Relaxed structures: Fm-3m NdS(100) on Cmcm CrB(010)

1 cell of NdS(100) on 2 of CrB(010), with [01-1] along [101]; the film is strained by +1.3% and +1.1% in the plane and −0.1% along its normal. The learned potential PET-MAD placed the film on the substrate, for up to three pairs of terminations. DFT then relaxed up to 6 Å on each side of the interface, with the rest of the substrate held and the rest of the film rigid, and the same atoms of each slab alone.

The interface (12 B, 12 Cr, 5 Nd and 5 S atoms), relaxed in r2SCAN+rVV10:
34
Lattice="2.8986 2.9047 0 -2.8986 2.9047 0 0 0 38.4" pbc="T T F"
Cr -0.726 2.903 7.149
Cr 2.173 2.903 7.149
B 0.725 1.45 7.579
B 0.725 4.355 7.579
B -0.725 1.452 8.664
B -0.725 4.357 8.664
Cr -2.173 2.907 9.31
Cr 0.726 2.907 9.31
Cr -0.724 1.453 10.914
Cr -0.724 4.357 10.914
B -2.174 2.905 11.537
B 0.725 2.905 11.537
B -0.725 2.905 12.553
B 2.174 2.905 12.553
Cr 0.725 1.452 13.188
Cr 0.725 4.358 13.188
Cr -0.728 2.905 14.787
Cr 2.178 2.905 14.787
B 0.725 1.426 15.448
B 0.725 4.383 15.448
B -0.724 1.452 16.498
B -0.724 4.357 16.498
Cr 0.725 2.905 16.894
Cr -2.174 2.905 17.079
Nd 0.721 2.906 19.436
S -2.177 2.906 19.527
S 0.723 2.906 22.299
Nd -2.176 2.906 22.379
S -2.176 2.906 25.207
Nd 0.723 2.906 25.207
S 0.723 2.911 28.135
Nd -2.173 2.911 28.156
Nd 0.722 2.911 30.953
S -2.176 2.911 31.209

The strained slab of Fm-3m NdS(100) alone (5 Nd and 5 S atoms), relaxed in r2SCAN+rVV10:
10
Lattice="2.8986 2.9047 0 -2.8986 2.9047 0 0 0 25.6" pbc="T T F"
S -2.177 2.903 6.96
Nd 0.722 2.903 7.29
Nd -2.176 2.902 9.929
S 0.723 2.902 9.996
S -2.175 2.901 12.801
Nd 0.723 2.901 12.801
S 0.724 2.905 15.73
Nd -2.172 2.906 15.751
Nd 0.723 2.905 18.548
S -2.175 2.905 18.804

The interface (12 B, 12 Cr, 5 Nd and 5 S atoms), relaxed in r2SCAN+rVV10:
34
Lattice="2.8986 2.9047 0 -2.8986 2.9047 0 0 0 38.4" pbc="T T F"
B -0.722 2.905 6.635
B 2.176 2.904 6.635
Cr 0.727 1.452 6.986
Cr 0.727 4.357 6.986
Cr -0.725 2.903 8.712
Cr 2.174 2.903 8.712
B 0.724 1.451 9.263
B 0.724 4.356 9.263
B -0.725 1.452 10.321
B -0.725 4.357 10.321
Cr -2.174 2.905 10.938
Cr 0.725 2.905 10.938
Cr -0.725 1.45 12.57
Cr -0.725 4.358 12.57
B -2.175 2.904 13.194
B 0.726 2.904 13.193
B -0.725 2.904 14.21
B 2.174 2.904 14.217
Cr 0.725 1.452 14.82
Cr 0.725 4.356 14.82
Cr -0.725 2.903 16.416
Cr 2.174 2.903 16.547
B 0.724 1.451 16.956
B 0.724 4.355 16.956
Nd -0.725 2.9 19.191
S 2.174 2.9 19.768
S -0.725 2.896 22.464
Nd 2.173 2.896 22.592
Nd -0.725 2.896 25.401
S 2.174 2.895 25.401
S -0.725 2.9 28.329
Nd 2.176 2.901 28.35
Nd -0.725 2.9 31.147
S 2.174 2.9 31.403
